Relaxed structures from a DFT study of an O vacancy near the interface of SiO2 on Si(111)

They can include metastable forms and reference structures, such as a clean host or a free molecule. Learned potentials proposed many of the starting structures, and made any amorphous part.

A periodic cell (H6O84Si182, charge +1, net moment 1 μB), relaxed in r2SCAN:
272
Lattice="11.5491 0 0 0 13.3358 0 -0.2515 0.7446 30.4363" pbc="T T T"
Si 7.582 0.273 0.36
Si 9.532 3.642 0.563
Si 9.585 10.286 0.622
Si 5.608 10.355 0.638
Si 11.438 0.288 0.65
Si 3.756 0.394 0.743
Si 1.935 3.458 0.71
Si 0.009 6.904 0.701
Si 3.725 6.92 0.716
Si 1.842 10.286 0.68
Si 5.658 3.619 0.782
Si 7.607 6.851 0.819
Si 7.628 2.462 1.334
Si 7.592 9.176 1.297
Si 9.482 12.524 1.346
Si 11.449 2.511 1.422
Si 1.838 12.524 1.423
Si 5.704 12.568 1.389
Si 1.872 5.722 1.482
Si 9.601 5.82 1.487
Si 11.484 9.15 1.452
Si 3.752 9.163 1.461
Si 5.647 5.829 1.561
Si 3.811 2.512 1.716
Si 7.632 2.478 3.732
Si 7.612 9.169 3.706
Si 9.517 12.506 3.728
Si 11.462 2.498 3.795
Si 1.856 5.781 3.837
Si 9.577 5.815 3.832
Si 3.77 9.16 3.812
Si 11.469 9.151 3.802
Si 1.839 12.504 3.787
Si 5.701 12.524 3.765
Si 5.675 5.831 3.889
Si 3.782 2.496 4.005
Si 1.82 1.371 4.638
Si 5.74 1.375 4.637
Si 9.541 1.376 4.573
Si 7.632 4.7 4.571
Si 11.48 4.699 4.638
Si 1.848 8.031 4.584
Si 5.709 8.073 4.599
Si 9.529 8.058 4.573
Si 3.774 11.399 4.575
Si 7.615 11.38 4.551
Si 11.449 11.393 4.551
Si 3.771 4.728 4.707
Si 9.544 1.372 6.939
Si 7.633 4.708 6.934
Si 1.852 8.037 6.939
Si 9.539 8.05 6.945
Si 3.775 11.387 6.945
Si 7.626 11.372 6.923
Si 11.457 11.383 6.92
Si 1.829 1.365 6.994
Si 5.723 1.367 6.984
Si 3.775 4.719 7.033
Si 11.48 4.706 6.983
Si 5.709 8.062 6.958
Si 9.548 3.595 7.738
Si 7.623 6.932 7.75
Si 11.476 6.942 7.742
Si 1.836 10.266 7.713
Si 5.704 10.282 7.748
Si 9.548 10.271 7.745
Si 7.639 0.246 7.752
Si 3.779 0.268 7.764
Si 11.451 0.252 7.765
Si 1.847 3.594 7.78
Si 5.723 3.599 7.75
Si 3.782 6.953 7.76
Si 11.45 0.246 10.126
Si 3.779 0.266 10.133
Si 1.852 3.595 10.126
Si 5.732 3.598 10.096
Si 9.551 3.601 10.088
Si -0.06 6.938 10.104
Si 3.784 6.936 10.108
Si 7.624 6.933 10.119
Si 1.831 10.249 10.077
Si 5.706 10.273 10.109
Si 9.554 10.269 10.116
Si 7.632 13.58 10.106
Si -0.087 2.483 10.882
Si 3.804 2.516 10.886
Si 7.649 2.467 10.883
Si 1.868 5.821 10.91
Si 5.697 5.81 10.91
Si 9.566 5.83 10.877
Si -0.083 9.146 10.936
Si 3.769 9.162 10.87
Si 7.635 9.165 10.91
Si 1.841 12.462 10.875
Si 5.71 12.486 10.926
Si 9.53 12.48 10.956
Si -0.08 2.483 13.225
Si 3.819 2.542 13.234
Si 7.665 2.461 13.232
Si 9.585 5.83 13.226
Si 3.766 9.152 13.215
Si 1.833 12.441 13.223
Si 1.883 5.814 13.275
Si 5.692 5.794 13.274
Si -0.095 9.128 13.319
Si 7.641 9.163 13.276
Si 5.709 12.483 13.293
Si 9.505 12.484 13.332
Si 1.892 1.368 13.845
Si 7.673 4.695 13.948
Si 5.721 1.401 14.022
Si -0.05 4.702 14.026
Si 5.7 8.043 13.965
Si 3.773 11.357 14.029
Si 9.577 1.387 14.121
Si 1.876 8.034 14.066
Si 9.515 8.009 14.138
Si -0.114 11.368 14.071
Si 3.776 4.728 14.197
Si 7.594 11.351 14.192
Si 1.93 1.341 16.129
Si 7.702 4.651 16.265
Si 5.695 8.037 16.287
Si 5.714 1.406 16.363
Si -0.017 4.714 16.374
Si 1.888 8.031 16.425
Si 3.743 11.339 16.376
Si 11.373 11.354 16.429
Si 9.604 1.406 16.514
Si 9.474 7.934 16.538
Si 7.55 11.327 16.615
Si 3.778 4.732 16.652
Si 3.801 13.58 17.04
Si 1.773 10.274 17.11
Si 0.07 13.615 17.07
Si 1.816 3.45 17.161
Si 5.812 3.63 17.173
Si 7.446 6.777 17.196
Si -0.035 6.926 17.185
Si 7.61 13.64 17.177
Si 9.632 3.676 17.266
Si 5.563 10.154 17.3
Si 9.494 10.154 17.321
Si 3.866 7.054 17.354
H 3.756 13.617 18.52
O 0.536 13.785 18.648
O 1.505 2.997 18.732
O 6.907 6.439 18.743
O 1.662 10.32 18.74
O 7.416 0.523 18.798
O 6.167 3.842 18.778
O 9.761 3.902 18.904
O 5.253 9.858 18.913
O 4.165 7.447 18.954
O 9.557 9.936 18.965
Si 0.172 6.83 19.519
Si 1.177 1.635 19.554
Si 6.573 5.132 19.686
H 1.219 5.851 19.89
Si 4.553 8.744 19.899
O 10.258 6.281 20.053
O 0.6 8.3 20.115
O 7.952 11.649 20.068
Si 9.547 4.82 20.242
Si 1.617 9.574 20.167
Si 8.021 13.258 20.157
O 2.522 1.094 20.261
O 9.541 13.75 20.334
Si 8.901 10.377 20.38
O 7.951 4.878 20.488
O 3.143 9.201 20.545
O 0.096 1.918 20.712
O 5.318 5.293 20.71
O 8.012 9.222 21.072
O 5.54 8.549 21.192
O 1.114 10.664 21.236
Si 10.618 0.895 21.434
O 10.047 10.764 21.427
O 7.201 13.785 21.407
O 4.771 1.42 21.498
O 10.184 4.19 21.569
Si 3.173 1.478 21.681
Si -0.121 11.314 22.028
O -0.14 12.927 21.959
O 2.715 2.976 22.112
Si 6.758 9.168 22.1
Si 5.184 5.448 22.322
Si 6.007 0.867 22.367
O 9.956 1.782 22.625
O 1.395 6.859 22.562
O 6.639 6.033 22.695
O 3.938 6.408 22.749
O 6.473 10.647 22.704
O 2.676 13.783 22.836
Si 10.436 3.321 22.898
H 0.617 7.279 22.937
O 5.073 4.069 23.174
O 5.505 12.954 23.229
O 0.428 3.295 23.287
O 6.576 1.965 23.389
Si 1.999 3.369 23.522
O 7.124 8.354 23.469
Si 2.542 6.346 23.59
O -0.011 10.849 23.558
Si 6.065 11.625 23.924
Si 7.027 6.841 24.025
O 2.381 4.818 24.055
Si 5.989 3.214 24.199
O 9.727 3.997 24.17
Si 2.318 0.707 24.405
O 2.447 2.297 24.65
O 8.421 6.29 24.669
O 0.79 13.627 24.675
O 7.234 4.022 24.783
O 4.843 11.025 24.787
H 9.893 13.075 24.831
O 2.308 10.857 24.91
O 2.384 7.16 24.991
Si 0.722 10.581 24.959
O 7.272 12.019 24.957
Si 8.64 4.721 25.088
O 5.784 6.568 25.053
O 0.571 9.02 25.294
O 3.337 13.218 25.351
O 5.132 2.744 25.487
Si 3.557 11.627 25.56
Si 11.133 13.072 25.603
O 0.041 11.566 26.048
Si 1.468 7.929 26.074
Si 5.731 6.256 26.645
Si 7.501 11.99 26.567
O 9.01 4.567 26.655
O 0.347 7.103 26.932
O 8.926 11.272 26.872
O 10.933 13.991 26.908
Si 5.16 3.236 27.028
O 5.86 4.702 27.071
O 7.003 7.092 27.145
O 2.462 8.576 27.182
O 6.354 11.072 27.2
O 3.754 11.378 27.152
O 4.345 6.762 27.27
O 7.445 13.427 27.318
O 3.67 3.35 27.617
O 1.572 1.815 27.82
O 10.926 3.165 27.802
O 10.644 9.356 27.764
Si 9.405 3.683 27.949
Si -0.021 1.674 27.992
O 5.945 2.168 27.957
O 8.52 2.338 28.037
O 9.46 7.034 28.02
Si 10.902 7.762 28.034
Si 3.722 8.028 28.035
Si 5.002 10.77 27.988
O 4.844 9.176 28.146
Si 9.333 10.264 28.068
Si 7.287 1.346 28.344
Si 7.975 7.622 28.282
O 8.102 9.231 28.315
Si 2.671 2.65 28.657
O 9.248 4.494 29.346
O 11.161 1.073 29.446
O 9.511 11.134 29.418
O -0.016 7.584 29.508
O 3.296 7.585 29.519
O 5.106 11.399 29.467
O 3.453 1.563 29.583
O 1.949 3.812 29.553
H 1.595 11.004 29.623
H 5.226 4.404 29.741
O 7.302 7.168 29.665

A periodic cell (H6O84Si182), relaxed in r2SCAN:
272
Lattice="11.5491 0 0 0 13.3358 0 -0.2515 0.7446 30.4363" pbc="T T T"
Si 7.629 0.289 0.331
Si 9.516 3.634 0.625
Si 11.421 0.278 0.725
Si 0.01 6.986 0.721
Si 3.778 7.038 0.73
Si 1.854 10.331 0.738
Si 9.546 10.342 0.664
Si 5.612 10.434 0.718
Si 3.846 0.417 0.821
Si 1.946 3.486 0.775
Si 5.709 3.622 0.822
Si 7.613 6.942 0.81
Si 7.641 2.408 1.407
Si 1.901 5.79 1.424
Si 9.595 5.856 1.447
Si 7.577 9.233 1.376
Si 1.872 12.575 1.45
Si 9.437 12.571 1.44
Si 11.452 2.524 1.451
Si 5.672 5.861 1.533
Si 11.465 9.218 1.48
Si 5.809 12.636 1.478
Si 3.763 9.238 1.553
Si 3.833 2.549 1.759
Si 7.649 2.521 3.783
Si 11.467 2.517 3.826
Si 1.877 5.822 3.807
Si 9.579 5.851 3.814
Si 7.614 9.209 3.771
Si 11.473 9.197 3.834
Si 1.859 12.533 3.822
Si 5.703 12.54 3.833
Si 9.551 12.511 3.798
Si 5.694 5.865 3.878
Si 3.776 9.206 3.889
Si 3.805 2.526 4.048
Si 9.546 1.393 4.608
Si 7.643 4.739 4.592
Si 11.49 4.737 4.612
Si 1.845 8.057 4.597
Si 5.712 8.093 4.628
Si 9.536 8.084 4.587
Si 3.779 11.435 4.644
Si 7.626 11.415 4.609
Si 11.475 11.422 4.61
Si 1.833 1.401 4.658
Si 5.757 1.4 4.676
Si 3.782 4.766 4.7
Si 1.841 1.385 7.015
Si 5.735 1.387 7.018
Si 9.559 1.389 6.97
Si -0.058 4.733 6.97
Si 3.787 4.746 7.033
Si 7.645 4.742 6.952
Si 1.856 8.053 6.957
Si 5.717 8.076 6.985
Si 9.55 8.067 6.962
Si 3.776 11.405 7.001
Si 7.637 11.389 6.97
Si 11.482 11.396 6.968
Si 9.559 3.618 7.738
Si 3.786 0.289 7.791
Si 7.649 0.264 7.781
Si 11.463 0.269 7.789
Si 1.853 3.617 7.774
Si 5.731 3.623 7.756
Si 3.784 6.969 7.774
Si 7.631 6.954 7.771
Si 11.48 6.955 7.753
Si 1.844 10.271 7.755
Si 5.709 10.293 7.774
Si 9.56 10.284 7.768
Si 7.643 0.25 10.131
Si 11.463 0.253 10.148
Si 1.859 3.607 10.123
Si 5.741 3.609 10.102
Si 9.564 3.612 10.091
Si -0.054 6.945 10.116
Si 3.789 6.944 10.123
Si 7.633 6.946 10.135
Si 1.84 10.248 10.113
Si 5.713 10.274 10.133
Si 9.566 10.273 10.137
Si 3.787 0.274 10.155
Si -0.079 2.491 10.883
Si 3.807 2.524 10.883
Si 7.658 2.476 10.885
Si 1.869 5.825 10.913
Si 5.701 5.817 10.911
Si 9.569 5.835 10.882
Si 3.775 9.163 10.894
Si 7.642 9.169 10.926
Si 1.849 12.464 10.891
Si 5.714 12.486 10.936
Si -0.081 9.146 10.958
Si 9.539 12.482 10.97
Si -0.07 2.48 13.227
Si 3.826 2.537 13.228
Si 7.677 2.457 13.235
Si 9.586 5.829 13.229
Si 3.771 9.146 13.238
Si 1.847 12.436 13.238
Si 1.884 5.81 13.275
Si 5.698 5.792 13.271
Si -0.092 9.123 13.341
Si 7.649 9.157 13.289
Si 5.713 12.471 13.301
Si 9.519 12.475 13.346
Si 1.898 1.364 13.845
Si 7.672 4.69 13.94
Si 5.724 1.39 14.003
Si -0.054 4.698 14.016
Si 5.705 8.034 13.967
Si 9.587 1.377 14.117
Si 1.873 8.022 14.071
Si 3.777 11.347 14.053
Si -0.1 11.364 14.084
Si 3.778 4.719 14.177
Si 9.514 7.998 14.153
Si 7.597 11.343 14.191
Si 1.944 1.335 16.129
Si 5.724 1.373 16.339
Si 7.698 4.633 16.256
Si 5.694 8.013 16.288
Si -0.03 4.698 16.36
Si 1.884 8.004 16.43
Si 3.748 11.317 16.408
Si 11.403 11.344 16.445
Si 9.625 1.379 16.512
Si 3.785 4.707 16.62
Si 9.463 7.917 16.559
Si 7.554 11.301 16.612
Si 3.808 13.566 17.045
Si 1.811 3.456 17.127
Si 5.806 3.588 17.135
Si 1.78 10.236 17.136
Si 0.097 13.606 17.085
Si 7.62 13.614 17.148
Si 9.618 3.645 17.241
Si 7.426 6.744 17.206
Si -0.047 6.9 17.191
Si 3.857 7.01 17.322
Si 5.566 10.119 17.309
Si 9.508 10.151 17.296
H 3.77 13.63 18.526
O 0.607 0.46 18.665
O 1.486 3.048 18.716
O 7.424 0.499 18.778
O 6.152 3.765 18.754
O 6.856 6.377 18.751
O 1.673 10.241 18.776
O 9.725 3.858 18.891
O 4.151 7.367 18.938
O 5.266 9.787 18.929
O 9.595 9.977 18.951
Si 1.213 1.684 19.537
Si 0.16 6.75 19.518
Si 6.535 5.052 19.662
H 1.181 5.747 19.899
Si 4.572 8.645 19.88
O 10.239 6.217 20.076
O 7.948 11.645 20.121
Si 8.036 13.253 20.131
Si 9.501 4.767 20.221
O 0.627 8.197 20.152
Si 1.646 9.47 20.186
O 2.585 1.261 20.283
O 9.565 13.726 20.301
Si 8.917 10.37 20.357
O 7.906 4.828 20.49
O 3.176 9.104 20.57
O 0.128 1.917 20.713
O 5.275 5.125 20.715
O 8.025 9.188 20.991
O 5.585 8.367 21.145
O 1.138 10.53 21.288
Si 10.68 0.83 21.375
O 10.051 10.721 21.433
O 7.212 13.832 21.368
O 4.786 1.496 21.607
O 10.088 4.095 21.557
Si 3.181 1.581 21.733
O -0.054 12.86 21.84
Si 6.798 9.029 22.027
Si -0.098 11.253 22.006
O 2.77 3.067 22.272
Si 5.205 5.381 22.305
Si 6.005 0.768 22.354
O 10.035 1.658 22.619
O 6.554 6.195 22.57
O 6.291 10.437 22.633
O 1.382 6.766 22.659
O 3.897 6.188 22.809
O 2.628 13.857 22.83
Si 10.391 3.226 22.858
H 0.701 7.364 22.974
O 5.482 12.791 23.09
O 0.361 3.416 23.29
O 5.502 4.084 23.271
O 7.372 8.307 23.41
O 6.592 1.732 23.518
Si 1.918 3.395 23.629
O -0.04 10.881 23.562
Si 2.529 6.289 23.698
Si 5.991 11.457 23.832
Si 6.966 6.847 23.965
O 9.521 3.752 24.116
Si 6.011 2.982 24.292
O 2.334 4.794 24.265
Si 2.245 0.699 24.401
O 0.745 13.526 24.637
O 2.237 2.274 24.739
O 8.065 5.854 24.66
O 4.798 11.014 24.82
O 7.294 11.731 24.769
O 2.269 10.936 24.945
H 9.852 13.13 24.87
O 5.699 6.876 24.981
Si 0.694 10.612 24.961
O 2.425 7.186 25.051
Si 8.618 4.451 25.209
O 0.599 9.036 25.24
O 4.839 2.712 25.346
O 3.349 13.27 25.293
O 7.375 3.222 25.406
Si 3.534 11.686 25.582
Si 11.096 13.067 25.632
Si 1.501 8.009 26.105
O -0.034 11.55 26.061
Si 7.507 12.183 26.315
O 7.507 13.832 26.296
Si 5.648 6.42 26.544
O 9.262 4.646 26.656
O 5.579 4.813 26.654
Si 4.921 3.354 26.849
O 10.983 0.693 26.912
Si 7.39 1.979 26.852
O 8.885 11.561 26.896
O 0.362 7.241 26.983
O 7.038 6.958 27.119
O 2.496 8.741 27.154
O 3.728 11.545 27.18
O 4.354 6.941 27.305
O 6.314 11.678 27.252
O 6.019 2.38 27.558
O 3.56 3.37 27.634
O 8.639 2.418 27.695
O 10.561 9.498 27.698
O 11.063 3.152 27.92
O 7.987 9.338 27.93
O 4.984 9.39 27.856
O 1.625 1.687 27.971
Si 9.57 3.728 27.977
O 9.446 7.165 28.034
Si 10.877 7.927 28.048
Si 3.807 8.288 28.001
Si 9.228 10.396 27.996
Si 5.04 11.009 27.981
Si 0.025 1.612 28.093
Si 7.936 7.737 28.192
Si 2.682 2.614 28.769
O 9.232 4.431 29.368
O 9.345 11.092 29.434
O 11.105 1.005 29.498
O -0.04 7.785 29.512
O 3.446 7.959 29.519
O 5.072 11.389 29.528
O 3.595 1.609 29.642
O 1.946 3.782 29.616
O 7.267 7.451 29.61
H 1.637 11.027 29.68
H 5.279 4.365 29.772

A periodic cell (H6O84Si182), relaxed in r2SCAN:
272
Lattice="11.5491 0 0 0 13.3358 0 -0.2515 0.7446 30.4363" pbc="T T T"
Si 7.584 0.274 0.37
Si 9.534 3.642 0.57
Si 9.585 10.287 0.628
Si 5.611 10.355 0.644
Si 11.442 0.289 0.659
Si 1.935 3.462 0.719
Si 0.008 6.907 0.708
Si 3.725 6.92 0.724
Si 1.843 10.288 0.687
Si 3.758 0.395 0.752
Si 5.657 3.618 0.79
Si 7.606 6.853 0.825
Si 7.625 2.464 1.338
Si 7.589 9.176 1.299
Si 9.483 12.523 1.348
Si 11.446 2.511 1.425
Si 1.838 12.523 1.427
Si 5.7 12.566 1.392
Si 1.867 5.724 1.483
Si 9.596 5.821 1.489
Si 3.75 9.162 1.463
Si 11.481 9.15 1.454
Si 5.643 5.829 1.564
Si 3.805 2.51 1.721
Si 7.633 2.479 3.738
Si 7.612 9.169 3.71
Si 9.518 12.507 3.733
Si 11.463 2.499 3.801
Si 1.856 5.783 3.841
Si 9.577 5.816 3.836
Si 3.771 9.162 3.816
Si 11.469 9.152 3.807
Si 1.84 12.505 3.793
Si 5.703 12.525 3.771
Si 5.675 5.832 3.893
Si 3.783 2.497 4.013
Si 1.818 1.371 4.64
Si 5.737 1.376 4.639
Si 9.538 1.376 4.575
Si 7.629 4.701 4.572
Si 11.477 4.699 4.639
Si 1.845 8.031 4.584
Si 5.706 8.072 4.6
Si 9.526 8.057 4.574
Si 3.772 11.399 4.576
Si 7.613 11.38 4.552
Si 11.447 11.393 4.552
Si 3.768 4.728 4.708
Si 9.544 1.373 6.943
Si 7.633 4.708 6.937
Si 1.851 8.038 6.941
Si 9.539 8.051 6.948
Si 3.775 11.388 6.948
Si 7.626 11.373 6.926
Si 11.457 11.383 6.923
Si 1.829 1.366 6.998
Si 5.723 1.368 6.988
Si 3.775 4.72 7.035
Si 11.479 4.707 6.985
Si 5.709 8.063 6.96
Si 5.719 3.599 7.75
Si 9.544 3.595 7.737
Si 7.62 6.932 7.748
Si 11.472 6.941 7.741
Si 1.833 10.265 7.712
Si 5.701 10.281 7.747
Si 9.545 10.271 7.745
Si 7.636 0.246 7.752
Si 3.776 0.268 7.764
Si 11.448 0.251 7.764
Si 1.843 3.594 7.779
Si 3.779 6.952 7.76
Si 11.45 0.247 10.127
Si 3.779 0.267 10.135
Si 1.851 3.596 10.127
Si 5.731 3.598 10.098
Si 9.551 3.601 10.089
Si -0.06 6.938 10.105
Si 3.783 6.937 10.11
Si 7.624 6.934 10.12
Si 1.832 10.25 10.078
Si 5.706 10.274 10.11
Si 9.554 10.27 10.118
Si 7.632 13.581 10.108
Si -0.09 2.483 10.879
Si 3.8 2.515 10.884
Si 7.646 2.467 10.881
Si 1.864 5.82 10.908
Si 5.694 5.809 10.907
Si 9.563 5.829 10.875
Si -0.085 9.145 10.932
Si 3.766 9.162 10.867
Si 7.631 9.164 10.907
Si 1.838 12.462 10.872
Si 5.707 12.485 10.923
Si 9.527 12.479 10.953
Si -0.08 2.484 13.225
Si 3.819 2.541 13.234
Si 7.665 2.463 13.232
Si 9.585 5.831 13.226
Si 3.767 9.154 13.214
Si 1.834 12.442 13.221
Si 1.883 5.816 13.275
Si 5.693 5.795 13.273
Si -0.093 9.13 13.318
Si 7.641 9.164 13.275
Si 5.71 12.484 13.293
Si 9.506 12.485 13.331
Si 1.888 1.368 13.841
Si 7.669 4.695 13.944
Si 5.719 1.401 14.016
Si -0.053 4.702 14.022
Si 5.698 8.042 13.96
Si 3.77 11.357 14.024
Si 9.573 1.386 14.116
Si 1.873 8.034 14.06
Si 9.513 8.01 14.133
Si -0.116 11.369 14.065
Si 3.773 4.727 14.191
Si 7.592 11.351 14.185
Si 1.93 1.344 16.126
Si 7.703 4.653 16.264
Si 5.697 8.038 16.285
Si 5.717 1.407 16.359
Si -0.016 4.713 16.373
Si 1.893 8.034 16.423
Si 3.744 11.34 16.375
Si 11.377 11.356 16.425
Si 9.606 1.407 16.511
Si 9.474 7.939 16.536
Si 3.782 4.732 16.65
Si 7.552 11.327 16.612
Si 3.8 13.581 17.032
Si 1.771 10.274 17.103
Si 0.067 13.616 17.062
Si 1.816 3.451 17.154
Si 5.81 3.629 17.166
Si 7.445 6.777 17.189
Si -0.036 6.927 17.176
Si 7.609 13.639 17.168
Si 9.628 3.674 17.258
Si 3.864 7.052 17.346
Si 5.561 10.154 17.291
Si 9.493 10.158 17.313
H 3.755 13.62 18.512
O 0.535 13.784 18.645
O 1.509 2.997 18.73
O 6.907 6.44 18.742
O 1.661 10.319 18.737
O 7.417 0.52 18.794
O 6.165 3.84 18.776
O 9.76 3.898 18.901
O 5.255 9.858 18.91
O 4.164 7.445 18.952
O 9.557 9.946 18.963
Si 1.178 1.634 19.546
Si 0.171 6.829 19.506
Si 6.573 5.131 19.679
H 1.215 5.85 19.886
Si 4.554 8.743 19.891
O 10.258 6.279 20.051
O 0.602 8.296 20.113
O 7.946 11.651 20.084
Si 9.546 4.818 20.234
Si 1.619 9.571 20.16
Si 8.021 13.26 20.153
O 2.521 1.092 20.261
O 9.544 13.745 20.333
Si 8.901 10.378 20.378
O 7.95 4.877 20.486
O 3.145 9.2 20.543
O 0.1 1.916 20.71
O 5.321 5.289 20.71
O 8.015 9.22 21.07
O 5.539 8.549 21.19
O 1.114 10.658 21.234
Si 10.622 0.892 21.428
O 10.045 10.761 21.43
O 7.206 13.801 21.403
O 4.771 1.422 21.5
O 10.18 4.189 21.566
Si 3.172 1.478 21.678
Si -0.119 11.311 22.024
O -0.137 12.924 21.956
O 2.714 2.976 22.111
Si 6.759 9.164 22.096
Si 5.187 5.442 22.32
Si 6.009 0.868 22.364
O 9.959 1.778 22.621
O 1.404 6.869 22.564
O 6.643 6.024 22.698
O 6.479 10.64 22.709
O 3.944 6.404 22.753
O 2.678 13.783 22.837
Si 10.434 3.319 22.892
H 0.629 7.297 22.933
O 5.073 4.065 23.176
O 5.51 12.948 23.217
O 0.426 3.296 23.285
O 6.571 1.959 23.397
Si 1.997 3.369 23.519
O 7.126 8.347 23.464
Si 2.546 6.347 23.592
O -0.007 10.849 23.556
Si 6.07 11.624 23.922
Si 7.029 6.836 24.025
O 2.377 4.818 24.051
Si 5.986 3.211 24.204
O 9.724 3.99 24.167
Si 2.321 0.707 24.405
O 2.446 2.298 24.648
O 8.424 6.284 24.668
O 0.794 13.625 24.677
O 7.234 4.017 24.787
O 4.845 11.027 24.785
H 9.897 13.078 24.834
O 2.311 10.861 24.91
O 2.387 7.156 24.995
Si 0.726 10.581 24.958
O 7.273 12.023 24.958
Si 8.641 4.715 25.09
O 5.787 6.565 25.055
O 0.578 9.02 25.291
O 3.342 13.22 25.349
O 5.128 2.746 25.492
Si 3.561 11.629 25.561
Si 11.137 13.071 25.607
O 0.043 11.563 26.047
Si 1.471 7.928 26.078
Si 5.734 6.255 26.649
Si 7.501 11.992 26.57
O 9.015 4.564 26.655
O 0.347 7.106 26.933
O 8.927 11.274 26.872
O 10.94 13.988 26.912
Si 5.159 3.236 27.036
O 5.862 4.701 27.073
O 7.007 7.091 27.145
O 2.465 8.575 27.183
O 6.353 11.071 27.195
O 3.758 11.38 27.152
O 4.346 6.763 27.27
O 7.442 13.427 27.321
O 3.67 3.352 27.623
O 1.575 1.818 27.823
O 10.926 3.162 27.801
O 10.643 9.358 27.76
Si -0.017 1.673 27.999
O 5.946 2.166 27.959
O 8.517 2.337 28.031
Si 9.405 3.681 27.953
O 9.46 7.035 28.021
Si 10.902 7.764 28.039
Si 3.724 8.027 28.04
Si 5.005 10.771 27.992
O 4.846 9.176 28.14
Si 9.333 10.265 28.071
Si 7.976 7.622 28.286
O 8.101 9.232 28.309
Si 7.288 1.345 28.355
Si 2.672 2.652 28.667
O 9.247 4.491 29.348
O 9.51 11.133 29.419
O 11.163 1.072 29.45
O -0.016 7.589 29.51
O 3.3 7.586 29.522
O 5.111 11.398 29.468
O 3.454 1.562 29.587
O 1.948 3.814 29.557
H 1.598 11.005 29.629
H 5.225 4.403 29.749
O 7.3 7.172 29.666
